Relaxed structures: Fd-3m Si(100) on Fd-3m C(100)

4 cells of Si(100) on 9 of C(100), with [011] along [011]; the film is strained by −1.7% and −1.7% in the plane and +1.5% along its normal. The learned potential PET-MAD placed the film on the substrate, for up to three pairs of terminations. DFT then relaxed up to 6 Å on each side of the interface, with the rest of the substrate held and the rest of the film rigid, and the same atoms of each slab alone.

The strained slab of Fd-3m Si(100) alone (H8Si68), relaxed in r2SCAN+rVV10:
76
Lattice="7.5494 0 0 0 7.5494 0 0 0 38.4" pbc="T T F"
Si 6.373 1.885 7.402
Si 1.45 5.66 7.402
Si 1.047 1.886 8.156
Si 6.776 5.66 8.155
Si 5.877 0.108 8.899
Si 5.877 3.663 8.899
Si 1.946 3.883 8.899
Si 1.946 7.437 8.9
Si 3.912 3.771 10.216
Si 3.912 7.546 10.216
Si 0.137 3.771 10.425
Si 0.137 7.546 10.425
Si 3.902 1.884 11.649
Si 3.921 5.659 11.649
Si 0.129 1.884 11.773
Si 0.145 5.659 11.774
Si 2.024 1.883 13.096
Si 5.799 1.883 13.096
Si 2.024 5.658 13.096
Si 5.799 5.658 13.096
Si 2.024 3.771 14.474
Si 5.799 3.771 14.474
Si 2.024 7.545 14.474
Si 5.799 7.545 14.474
Si 0.137 3.771 15.853
Si 3.911 3.771 15.853
Si 0.137 7.545 15.853
Si 3.911 7.545 15.853
Si 0.137 1.883 17.232
Si 3.911 1.883 17.232
Si 0.137 5.658 17.232
Si 3.911 5.658 17.232
Si 2.024 1.883 18.61
Si 5.799 1.883 18.61
Si 2.024 5.658 18.61
Si 5.799 5.658 18.61
Si 2.024 3.771 19.989
Si 5.799 3.771 19.989
Si 2.024 7.545 19.989
Si 5.799 7.545 19.989
Si 0.137 3.771 21.368
Si 3.911 3.771 21.368
Si 0.137 7.545 21.368
Si 3.911 7.545 21.368
Si 0.137 1.883 22.746
Si 3.911 1.883 22.746
Si 0.137 5.658 22.746
Si 3.911 5.658 22.746
Si 2.024 1.883 24.125
Si 5.799 1.883 24.125
Si 2.024 5.658 24.125
Si 5.799 5.658 24.125
Si 2.031 3.771 25.501
Si 5.806 3.771 25.501
Si 2.031 7.546 25.501
Si 5.806 7.546 25.501
Si 0.145 0.027 26.877
Si 3.92 0.027 26.877
Si 0.145 3.802 26.877
Si 3.92 3.802 26.877
Si 0.148 1.919 28.252
Si 3.923 1.919 28.252
Si 0.148 5.694 28.252
Si 3.923 5.694 28.252
Si 2.036 1.588 29.563
Si 5.811 1.588 29.563
Si 2.036 5.363 29.563
Si 5.811 5.363 29.563
H 2.04 0.117 29.762
H 5.814 0.117 29.762
H 2.04 3.892 29.762
H 5.814 3.892 29.762
H 2.035 2.118 30.95
H 5.809 2.118 30.95
H 2.035 5.893 30.95
H 5.809 5.893 30.95
